Relaxed structures: P-6m2 WC(10-10) on Fm-3m MgS(100)

8 cells of WC(10-10) on 5 of MgS(100), with [1-21-3] along [01-3]; the film is strained by +2.2% and −0.3% in the plane and −0.6% along its normal. The learned potential PET-MAD placed the film on the substrate, for up to three pairs of terminations. DFT then relaxed up to 6 Å on each side of the interface, with the rest of the substrate held and the rest of the film rigid, and the same atoms of each slab alone.

The interface (40 C, 35 Mg, 35 S and 40 W atoms), relaxed in r2SCAN+rVV10:
150
Lattice="3.6629 7.3259 0 -7.3259 3.6629 0 0 0 43.2" pbc="T T F"
S -1.833 1.828 7.19
S -5.496 5.491 7.19
S -1.833 5.491 7.19
S 1.83 5.491 7.19
S -1.833 9.153 7.19
Mg -3.666 3.662 7.374
Mg -0.003 3.662 7.374
Mg -3.666 7.325 7.374
Mg -0.003 7.325 7.374
Mg 3.66 7.325 7.374
Mg -1.832 1.831 9.802
Mg -5.495 5.494 9.802
Mg -1.832 5.494 9.802
Mg 1.831 5.494 9.802
Mg -1.832 9.156 9.802
S -3.664 3.66 9.882
S -0.001 3.66 9.882
S -3.664 7.323 9.882
S -0.001 7.323 9.882
S -3.664 10.986 9.882
Mg 0 0 12.445
S -1.832 1.831 12.445
Mg -3.663 3.663 12.445
Mg 0 3.663 12.445
S -5.494 5.494 12.445
S -1.832 5.494 12.445
S 1.831 5.494 12.445
Mg -3.663 7.326 12.445
Mg 0 7.326 12.445
S -1.832 9.157 12.445
S 0 0 15.036
Mg -1.832 1.831 15.036
S -3.663 3.663 15.036
S 0 3.663 15.036
Mg -5.494 5.494 15.036
Mg -1.832 5.494 15.036
Mg 1.831 5.494 15.036
S -3.663 7.326 15.036
S 0 7.326 15.036
Mg -1.832 9.157 15.036
Mg 0 0 17.626
S -1.832 1.831 17.626
Mg -3.663 3.663 17.626
Mg 0 3.663 17.626
S -5.494 5.494 17.626
S -1.832 5.494 17.626
S 1.831 5.494 17.626
Mg -3.663 7.326 17.626
Mg 0 7.326 17.626
S -1.832 9.157 17.626
Mg -1.819 1.838 20.11
Mg -1.844 9.152 20.11
S -0.04 3.633 20.226
Mg -5.496 5.509 20.232
Mg -1.831 5.496 20.21
Mg 1.832 5.483 20.233
S -3.624 7.358 20.227
S 0 0.001 20.319
S -3.687 3.586 20.28
S 0.024 7.405 20.283
S -1.833 5.495 22.647
S -5.537 5.49 22.699
S 1.875 5.503 22.701
Mg -3.666 3.885 22.941
Mg 0.095 3.689 23.033
Mg 0 7.101 22.955
Mg -3.754 7.305 23.035
Mg -0.002 0.004 23.173
S -1.98 1.946 23.403
S -1.677 9.056 23.402
C -2.257 2.249 25.228
C -1.392 8.765 25.228
C 0.424 3.268 25.312
C -4.072 7.745 25.312
C -3.212 4.976 25.407
C -0.435 6.041 25.401
C -5.968 4.111 25.458
C 2.324 6.903 25.454
W -1.342 4.151 26.035
W 1.388 5.048 26.017
W -5.035 5.967 26.019
W -2.305 6.865 26.036
W -0.434 1.376 26.069
W -4.12 3.253 26.056
W 0.472 7.763 26.056
W -3.214 9.639 26.069
C -3.655 1.844 27.701
C -0.916 2.766 27.706
C -4.574 4.595 27.737
C -1.823 5.507 27.72
C 0.927 6.42 27.735
C -5.487 7.339 27.694
C -2.732 8.249 27.707
C -7.318 3.676 27.754
W 0.01 4.591 28.547
W -3.657 6.425 28.547
W -1.824 0.931 28.561
W 0.924 1.848 28.557
W -5.486 2.759 28.561
W -2.745 3.678 28.551
W -0.902 7.338 28.551
W -4.571 9.167 28.557
C -2.28 2.302 30.227
C 0.467 3.218 30.227
C -5.943 4.134 30.227
C -3.196 5.05 30.227
C -0.449 5.965 30.227
C 2.299 6.881 30.227
C -4.112 7.797 30.227
C -1.364 8.712 30.227
W -0.452 1.387 31.06
W -4.115 3.219 31.06
W -1.368 4.135 31.06
W 1.38 5.051 31.06
W -5.03 5.966 31.06
W -2.283 6.882 31.06
W 0.464 7.798 31.06
W -3.199 9.629 31.06
C 0.005 0.012 32.722
C -3.658 1.844 32.722
C -0.91 2.76 32.722
C 1.837 3.675 32.722
C -4.573 4.591 32.722
C -1.826 5.507 32.722
C 0.921 6.423 32.722
C -2.742 8.254 32.722
W -1.826 0.93 33.574
W 0.922 1.846 33.574
W -5.488 2.762 33.574
W -2.741 3.677 33.574
W 0.006 4.593 33.574
W 2.753 5.509 33.574
W -3.657 6.425 33.574
W -0.91 7.34 33.574
C -2.286 2.301 35.276
C 0.461 3.217 35.276
C -5.949 4.133 35.276
C -3.202 5.048 35.276
C -0.454 5.964 35.276
C 2.293 6.88 35.276
C -4.117 7.795 35.276
C -1.37 8.711 35.276
W -0.454 1.385 35.987
W -4.117 3.217 35.987
W -1.37 4.133 35.987
W 1.377 5.048 35.987
W -5.033 5.964 35.987
W -2.286 6.88 35.987
W 0.461 7.796 35.987
W -3.202 9.627 35.987

The strained slab of P-6m2 WC(10-10) alone (40 C and 40 W atoms), relaxed in r2SCAN+rVV10:
80
Lattice="3.6629 7.3259 0 -7.3259 3.6629 0 0 0 24" pbc="T T F"
C -2.284 2.308 6.726
C 0.463 3.224 6.727
C -5.947 4.139 6.726
C -3.2 5.055 6.726
C -0.452 5.971 6.727
C 2.295 6.887 6.727
C -4.116 7.802 6.726
C -1.368 8.718 6.726
W -0.453 1.392 7.311
W -4.115 3.224 7.311
W -1.368 4.139 7.311
W 1.379 5.055 7.311
W -5.031 5.971 7.311
W -2.284 6.887 7.311
W 0.463 7.802 7.311
W -3.2 9.634 7.311
C 0.006 0.018 9.019
C -3.657 1.85 9.019
C -0.91 2.766 9.019
C 1.837 3.681 9.019
C -4.573 4.597 9.019
C -1.826 5.513 9.019
C 0.922 6.429 9.019
C -2.741 8.26 9.019
W -1.826 0.934 9.842
W 0.921 1.85 9.842
W -5.489 2.766 9.842
W -2.742 3.682 9.842
W 0.006 4.597 9.842
W 2.753 5.513 9.842
W -3.657 6.429 9.842
W -0.91 7.344 9.842
C -2.283 2.307 11.515
C 0.465 3.223 11.515
C -5.945 4.139 11.515
C -3.198 5.055 11.515
C -0.451 5.97 11.515
C 2.296 6.886 11.515
C -4.114 7.802 11.515
C -1.367 8.718 11.515
W -0.454 1.393 12.348
W -4.117 3.224 12.348
W -1.37 4.14 12.348
W 1.377 5.056 12.348
W -5.033 5.971 12.348
W -2.285 6.887 12.348
W 0.462 7.803 12.348
W -3.201 9.634 12.348
C 0.003 0.018 14.011
C -3.66 1.849 14.011
C -0.913 2.765 14.011
C 1.835 3.68 14.011
C -4.576 4.596 14.011
C -1.828 5.512 14.011
C 0.919 6.428 14.011
C -2.744 8.259 14.011
W -1.828 0.935 14.862
W 0.919 1.851 14.862
W -5.491 2.767 14.862
W -2.744 3.682 14.862
W 0.004 4.598 14.862
W 2.751 5.514 14.862
W -3.659 6.43 14.862
W -0.912 7.346 14.862
C -2.288 2.306 16.564
C 0.459 3.222 16.564
C -5.951 4.138 16.564
C -3.204 5.053 16.564
C -0.457 5.969 16.564
C 2.291 6.885 16.564
C -4.12 7.801 16.564
C -1.373 8.716 16.564
W -0.457 1.391 17.276
W -4.12 3.222 17.276
W -1.373 4.138 17.276
W 1.375 5.054 17.276
W -5.035 5.969 17.276
W -2.288 6.885 17.276
W 0.459 7.801 17.276
W -3.204 9.632 17.276
